Relaxed structures: In0.375Al0.4375Ga0.1875As/In0.625Al0.375P0.5Sb0.5 on InP(110)

Each layer is strained to the substrate's lattice, and an alloy is one quasirandom cell.

Bulk In0.625Al0.375P0.5Sb0.5, strained in its (110) plane (6 Al, 10 In, 8 P and 8 Sb atoms), relaxed in r2SCAN+rVV10:
32
Lattice="8.3226 0 0 0 11.77 0 0 0 8.7296" pbc="T T T"
Sb 6.369 4.292 1.007
In 4.105 5.841 1.05
In 8.246 0.226 1.082
Sb 2.161 10.405 1.11
Sb 1.902 4.195 1.152
P 6.219 10.501 1.156
Al 4.321 0.092 1.258
Al 8.317 5.993 1.307
P 4.128 1.394 3.221
Al 2.075 2.608 3.271
P 8.234 7.326 3.252
Sb 4.193 7.36 3.342
In 6.363 9.05 3.275
P 0.059 1.37 3.401
In 6.268 2.807 3.37
In 1.901 8.869 3.413
In 8.226 5.853 5.34
Al 8.313 0.096 5.426
Sb 2.069 4.137 5.41
P 1.912 10.483 5.377
P 6.387 10.485 5.415
In 4.149 11.745 5.352
P 6.339 4.18 5.502
In 4.339 5.664 5.496
In 2.009 9.051 7.435
P 8.275 1.409 7.478
Al 6.433 2.889 7.466
Al 1.872 2.772 7.64
Sb 4.198 7.451 7.56
Sb 4.194 1.484 7.719
Sb 8.266 7.303 7.734
In 6.288 9.218 7.658

A superlattice of the two layers (26 Al, 32 As, 6 Ga, 32 In, 16 P and 16 Sb atoms), relaxed in r2SCAN:
128
Lattice="8.3226 0 0 0 11.77 0 0 0 33.8002" pbc="T T T"
In 8.314 0.096 1.009
As 1.957 4.305 1.034
As 6.37 4.287 0.995
In 4.171 5.777 1.1
Al 8.314 5.781 1.139
As 6.283 10.233 1.122
As 2.049 10.252 1.117
In 4.176 11.745 1.131
As 4.159 1.701 3.088
Ga 2.046 2.989 3.119
Al 6.269 2.983 3.085
As 8.315 7.288 3.114
Al 6.278 8.75 3.078
Ga 2.034 8.756 3.069
As 8.317 1.597 3.162
As 4.159 7.403 3.187
As 1.973 10.319 4.987
As 6.349 10.317 4.992
Al -0.001 0.03 5.052
In 4.16 0.034 5.097
As 6.236 4.442 5.084
As 2.08 4.451 5.112
Al 4.161 5.839 5.093
Al 8.316 5.817 5.12
As 8.315 1.529 7.028
Ga 2.047 2.973 7.123
Al 6.266 2.975 7.102
As 4.164 7.251 7.059
In 2.044 8.764 7.096
In 6.278 8.778 7.125
As 4.16 1.638 7.179
As 8.32 7.137 7.185
In 8.321 0.049 9.223
As 1.972 4.338 9.208
As 6.35 4.327 9.183
In 4.162 5.814 9.236
In 4.155 0.047 9.277
Al 8.318 5.813 9.255
As 2.075 10.22 9.262
As 6.242 10.22 9.311
Al 6.265 2.997 11.247
Ga 2.042 8.768 11.237
As 8.313 1.596 11.349
As 4.155 1.703 11.305
Ga 2.041 3.005 11.28
As 8.316 7.297 11.275
As 4.157 7.418 11.334
Al 6.269 8.764 11.287
As 1.97 10.337 13.126
Al 8.316 0.023 13.233
As 6.232 4.461 13.23
Al 4.169 5.861 13.244
As 6.348 10.322 13.195
In 4.161 0.024 13.319
As 2.083 4.467 13.284
Al 8.307 5.845 13.317
As 8.31 1.527 15.182
Ga 2.058 2.924 15.239
Al 6.265 2.924 15.171
As 4.184 7.315 15.19
In 2.041 8.776 15.212
As 4.185 1.578 15.449
As 8.285 7.219 15.386
In 6.259 8.906 15.408
Sb 6.367 4.331 17.41
In 4.123 5.893 17.358
Al 4.298 0.156 17.493
In 8.234 0.174 17.461
Sb 1.934 4.246 17.509
Al 0.007 6.036 17.535
Sb 2.176 10.385 17.453
P 6.17 10.471 17.462
P 4.127 1.384 19.517
P 8.238 7.359 19.511
Al 2.075 2.601 19.592
In 6.353 9.083 19.62
P 0.059 1.356 19.75
In 6.266 2.802 19.732
Sb 4.195 7.385 19.673
In 1.908 8.894 19.781
In 8.224 5.866 21.596
Sb 2.058 4.138 21.728
In 4.148 11.756 21.665
Al 8.319 0.107 21.787
In 4.334 5.658 21.808
P 1.915 10.491 21.753
P 6.39 10.504 21.758
P 6.344 4.187 21.853
P 8.28 1.427 23.831
Al 6.439 2.909 23.829
In 2.013 9.044 23.803
Sb 4.197 7.431 23.892
Sb 4.195 1.503 24.027
Al 1.874 2.792 23.975
Sb 8.264 7.292 24.013
In 6.284 9.203 23.976
Sb 6.378 4.288 26.118
In 4.117 5.845 26.134
In 8.246 0.22 26.15
Sb 1.909 4.203 26.224
Sb 2.163 10.401 26.208
P 6.215 10.5 26.191
Al 4.321 0.096 26.282
Al 0.002 6.003 26.327
P 4.132 1.391 28.241
Al 2.077 2.593 28.333
P 8.243 7.346 28.263
In 6.367 9.064 28.313
Sb 4.204 7.363 28.434
P 0.065 1.357 28.476
In 6.273 2.797 28.49
In 1.911 8.879 28.531
In 8.232 5.827 30.305
P 6.398 10.507 30.449
In 4.143 11.752 30.366
Al 0.012 0.119 30.522
Sb 2.051 4.105 30.477
P 1.918 10.468 30.531
P 6.348 4.167 30.634
In 4.321 5.626 30.566
P 8.302 1.447 32.593
In 2.015 9.03 32.612
In 6.31 9.085 32.571
Sb 4.18 1.562 32.662
Al 6.442 2.95 32.676
Sb 8.303 7.211 32.708
Sb 4.182 7.38 32.656
Al 1.88 2.864 32.8
